Relaxed surfaces of GdC2Ti4O4 (P2/c)

Miller indices refer to the conventional cell with roughly a = 8.0 Å, b = 6.0 Å, c = 5.2 Å, beta = 90.3°. A slab's termination, or an adsorbate's site, needn't be the most stable one. Unless it was free, the lattice is the bulk crystal's, which may come from another functional.

A (100) slab (8 C, 4 Gd, 16 O and 16 Ti atoms), relaxed in r2SCAN:
44
Lattice="5.2377 0 0 0 6.009 0 0 0 31.4167" pbc="T T F"
Gd 3.949 5.266 7.947
O 3.098 0.695 9.273
O 3.094 3.819 9.261
O 0.391 5.265 9.269
O 0.439 2.246 9.415
Ti 2.165 2.254 10.418
Ti 4.837 0.811 10.515
Ti 4.835 3.708 10.506
Ti 2.15 5.256 10.521
C 1.325 0.759 11.707
C 3.912 2.252 11.688
C 1.318 3.753 11.688
C 3.933 5.259 11.71
Ti 3.077 0.768 12.888
Ti 0.435 2.289 12.875
Ti 3.04 3.715 12.861
Ti 0.445 5.247 12.892
O 2.181 2.283 14.069
O 4.79 3.734 14.066
O 4.804 0.664 14.211
O 2.186 5.344 14.201
Gd 1.257 1.123 15.708
Gd 3.872 4.886 15.708
O 2.943 0.664 17.215
O 0.325 5.344 17.205
O 2.948 3.726 17.347
O 0.339 2.274 17.35
Ti 4.684 0.762 18.524
Ti 4.694 3.719 18.541
Ti 2.052 5.241 18.528
Ti 2.089 2.294 18.555
C 1.196 0.749 19.706
C 3.811 2.255 19.728
C 1.217 3.756 19.728
C 3.804 5.25 19.709
Ti 2.979 0.753 20.895
Ti 0.294 2.3 20.91
Ti 0.292 5.198 20.901
Ti 2.964 3.755 20.998
O 4.69 3.762 22.001
O 4.738 0.744 22.146
O 2.031 5.314 22.143
O 2.035 2.189 22.155
Gd 1.18 0.743 23.468

A (100) slab (8 C, 4 Gd, 16 O and 16 Ti atoms), relaxed in r2SCAN with the first 14 atoms held:
44
Lattice="5.2377 0 0 0 6.009 0 0 0 29.912" pbc="T T F"
O 2.071 2.274 12.568
O 4.69 3.735 12.568
O 4.693 0.669 12.699
O 2.074 5.34 12.699
Gd 1.147 1.122 14.204
Gd 3.765 4.887 14.204
O 2.838 0.669 15.708
O 0.219 5.34 15.708
O 0.222 2.274 15.839
O 2.841 3.735 15.839
Ti 4.562 0.766 17.021
Ti 1.991 2.285 17.036
Ti 4.61 3.724 17.036
Ti 1.943 5.243 17.021
O 2.949 0.745 7.972
O 0.327 2.247 7.965
O 2.946 3.762 7.965
O 0.331 5.264 7.972
Ti 4.689 0.756 8.882
Ti 2.067 2.251 8.882
Ti 4.686 3.758 8.883
Ti 2.07 5.253 8.882
C 1.204 0.751 10.217
C 3.815 2.254 10.198
C 1.196 3.755 10.198
C 3.823 5.258 10.217
Ti 2.96 0.756 11.395
Ti 0.314 2.288 11.374
Ti 2.932 3.721 11.374
Ti 0.341 5.253 11.395
C 1.096 0.753 18.215
C 3.709 2.248 18.206
C 1.09 3.761 18.206
C 3.714 5.256 18.215
Ti 2.867 0.761 19.393
Ti 0.192 2.283 19.365
Ti 2.811 3.726 19.365
Ti 0.248 5.248 19.393
O 1.964 2.304 20.624
O 4.583 3.705 20.624
O 4.58 0.634 20.763
O 1.961 5.375 20.763
Gd 1.007 1.183 22.132
Gd 3.626 4.825 22.132

A (101) slab (24 C, 12 Gd, 48 O and 48 Ti atoms), relaxed in r2SCAN:
132
Lattice="6.009 0 0 0 19.2745 0 0 0 26.5515" pbc="T T F"
O 3.81 2.132 7.58
O 3.81 11.77 7.58
Gd 5.034 4.063 7.797
C 3.757 8.925 7.772
C 0.764 8.959 7.77
Gd 5.034 13.701 7.797
C 0.764 18.597 7.77
C 3.757 18.562 7.772
Ti 2.352 0.717 7.872
O 0.6 2.319 7.899
O 0.646 5.951 7.896
O 3.789 5.962 7.893
Ti 2.352 10.355 7.872
O 0.6 11.957 7.899
O 0.646 15.588 7.896
O 3.789 15.6 7.893
Ti 5.247 0.762 7.999
Ti 2.237 7.415 7.96
Ti 5.271 7.472 7.99
Ti 5.247 10.4 7.999
Ti 2.237 17.053 7.96
Ti 5.271 17.109 7.99
O 2.299 0.766 9.812
O 2.299 10.403 9.812
O 5.32 0.851 9.956
O 5.334 4.366 9.986
Ti 0.771 5.997 10.019
C 2.256 7.436 9.981
C 5.259 7.455 10.004
Ti 0.781 8.901 10.006
Ti 3.73 8.892 9.965
O 5.32 10.488 9.956
O 5.334 14.003 9.986
Ti 0.771 15.634 10.019
C 2.256 17.073 9.981
C 5.259 17.092 10.004
Ti 0.781 18.538 10.006
Ti 3.73 18.529 9.965
Gd 1.135 2.669 10.054
O 2.285 4.509 10.144
Ti 3.73 5.969 10.058
Gd 1.135 12.307 10.054
O 2.285 14.146 10.144
Ti 3.73 15.606 10.058
Ti 2.282 7.475 12.061
Ti 5.245 7.461 12.112
O 3.725 8.958 12.058
O 0.685 9.074 12.111
Ti 2.282 17.112 12.061
Ti 5.245 17.098 12.112
O 3.725 18.596 12.058
O 0.685 18.712 12.111
Gd 4.878 1.192 12.22
C 0.751 5.989 12.19
C 3.764 5.993 12.17
Gd 4.878 10.83 12.22
C 0.751 15.626 12.19
C 3.764 15.631 12.17
O 0.648 2.944 12.267
O 3.724 3.058 12.338
Ti 2.289 4.542 12.282
Ti 5.245 4.535 12.259
O 0.648 12.582 12.267
O 3.724 12.695 12.338
Ti 2.289 14.18 12.282
Ti 5.245 14.172 12.259
O 2.285 7.5 14.213
O 2.285 17.137 14.213
Ti 0.764 6.023 14.292
Ti 3.72 6.015 14.269
O 5.361 7.613 14.285
Gd 1.131 9.365 14.332
Ti 0.764 15.66 14.292
Ti 3.72 15.653 14.269
O 5.361 17.25 14.285
Gd 1.131 19.003 14.332
O 5.324 1.483 14.44
Ti 0.764 3.097 14.439
C 2.245 4.564 14.381
C 5.258 4.569 14.361
O 5.324 11.12 14.44
Ti 0.764 12.734 14.439
C 2.245 14.201 14.381
C 5.258 14.206 14.361
O 2.284 1.599 14.494
Ti 3.727 3.083 14.491
O 2.284 11.236 14.494
Ti 3.727 12.72 14.491
O 3.724 6.049 16.407
O 3.724 15.686 16.407
Ti 5.228 1.657 16.546
C 0.75 3.103 16.548
Ti 2.279 4.589 16.493
Ti 5.238 4.56 16.532
Gd 4.874 7.888 16.497
Ti 5.228 11.294 16.546
C 0.75 12.74 16.548
Ti 2.279 14.226 16.493
Ti 5.238 14.198 16.532
Gd 4.874 17.525 16.497
O 0.689 0.07 16.595
Ti 2.279 1.666 16.587
C 3.753 3.121 16.57
O 0.675 6.192 16.565
O 0.689 9.707 16.595
Ti 2.279 11.303 16.587
C 3.753 12.759 16.57
O 0.675 15.829 16.565
O 3.71 0.155 16.74
O 3.71 9.792 16.74
Ti 0.762 0.158 18.553
Ti 0.738 3.086 18.561
Ti 3.772 3.142 18.592
Ti 0.762 9.795 18.553
Ti 0.738 12.723 18.561
Ti 3.772 12.78 18.592
Ti 3.657 0.203 18.679
O 2.22 4.595 18.658
O 5.363 4.607 18.656
O 5.409 8.238 18.652
Ti 3.657 9.84 18.679
O 2.22 14.233 18.658
O 5.363 14.244 18.656
O 5.409 17.875 18.652
C 2.252 1.633 18.78
C 5.245 1.598 18.782
Gd 0.975 6.494 18.754
C 5.245 11.236 18.782
C 2.252 11.27 18.78
Gd 0.975 16.131 18.754
O 2.199 8.425 18.971
O 2.199 18.063 18.971
